Relaxed structures from a DFT study of Ruddlesden-Popper Sr5Ti4O13; (001) film at +3% biaxial strain

They can include metastable forms, forms that only their symmetry keeps from distorting, and reference structures, such as a clean host or a free molecule. Many lattices were held, and may come from another functional. Learned potentials proposed many of the starting structures, and made any amorphous part.

A crystal, started in the Ruddlesden–Popper n = 4 structure (Sr5Ti4O13), loosely relaxed in PBEsol while clamped as a (001) film:
{"group": "Aem2", "cell": {"a": 5.66, "b": 35.063, "c": 5.66}, "sites": [["O", "4c", 0.2211, 0.25, 0.7672], ["O", "8d", 0.0051, 0.0889, 0.5062], ["O", "8d", 0.0055, 0.1927, 0.5067], ["O", "8d", 0.233, 0.0315, 0.7651], ["O", "8d", 0.2756, 0.1412, 0.7672], ["O", "8d", 0.4957, 0.0846, 0.5046], ["O", "8d", 0.4973, 0.1985, 0.5098], ["Sr", "4c", 0.2467, 0.25, 0.2297], ["Sr", "8d", 0.2409, 0.038, 0.2361], ["Sr", "8d", 0.2525, 0.1422, 0.2296], ["Ti", "8d", 0.25, 0.1954, 0.7264], ["Ti", "8d", 0.2521, 0.0857, 0.7292]]}

A crystal, started in the Ruddlesden–Popper n = 4 structure (Sr5Ti4O13), relaxed in PBEsol while clamped as a (001) film:
{"group": "Cmc2_1", "cell": {"a": 35.018, "b": 5.66, "c": 5.66}, "sites": [["O", "4a", 0, 0.2836, 0.0301], ["O", "8b", 0.0509, 0.0032, 0.7723], ["O", "8b", 0.058, 0.4944, 0.7697], ["O", "8b", 0.1089, 0.2181, 0.03], ["O", "8b", 0.1602, 0.4945, 0.7688], ["O", "8b", 0.1664, 0.0045, 0.7675], ["O", "8b", 0.2185, 0.2793, 0.028], ["Sr", "4a", 0, 0.2534, 0.493], ["Sr", "8b", 0.1079, 0.2472, 0.4928], ["Sr", "8b", 0.2122, 0.2605, 0.4988], ["Ti", "8b", 0.0546, 0.2499, 0.9892], ["Ti", "8b", 0.1644, 0.2487, 0.9918]]}

A crystal, started in the Ruddlesden–Popper n = 4 structure (Sr5Ti4O13), relaxed in r2SCAN+rVV10 while clamped as a (001) film:
{"group": "Cmc2_1", "cell": {"a": 35.149, "b": 5.67, "c": 5.67}, "sites": [["O", "4a", 0, 0.276, 0.0284], ["O", "8b", 0.0517, 0.004, 0.7713], ["O", "8b", 0.0571, 0.495, 0.7701], ["O", "8b", 0.1088, 0.2258, 0.028], ["O", "8b", 0.1608, 0.4947, 0.7685], ["O", "8b", 0.1654, 0.0044, 0.7678], ["O", "8b", 0.2183, 0.2713, 0.0252], ["Sr", "4a", 0, 0.2527, 0.4948], ["Sr", "8b", 0.1078, 0.2476, 0.4951], ["Sr", "8b", 0.2122, 0.2574, 0.5006], ["Ti", "8b", 0.0545, 0.25, 0.9897], ["Ti", "8b", 0.1642, 0.2491, 0.9925]]}

A crystal, started in the Ruddlesden–Popper n = 4 structure (Sr5Ti4O13), relaxed in LDA while clamped as a (001) film:
{"group": "Cmc2_1", "cell": {"a": 34.694, "b": 5.605, "c": 5.605}, "sites": [["O", "4a", 0, 0.2858, 0.0292], ["O", "8b", 0.0507, 0.0028, 0.7699], ["O", "8b", 0.0582, 0.4956, 0.7681], ["O", "8b", 0.1089, 0.2164, 0.0291], ["O", "8b", 0.1601, 0.4953, 0.7668], ["O", "8b", 0.1665, 0.0037, 0.7661], ["O", "8b", 0.2187, 0.2801, 0.0274], ["Sr", "4a", 0, 0.2528, 0.4946], ["Sr", "8b", 0.1079, 0.2474, 0.4948], ["Sr", "8b", 0.2121, 0.2602, 0.5005], ["Ti", "8b", 0.0546, 0.25, 0.9914], ["Ti", "8b", 0.1644, 0.2487, 0.9945]]}
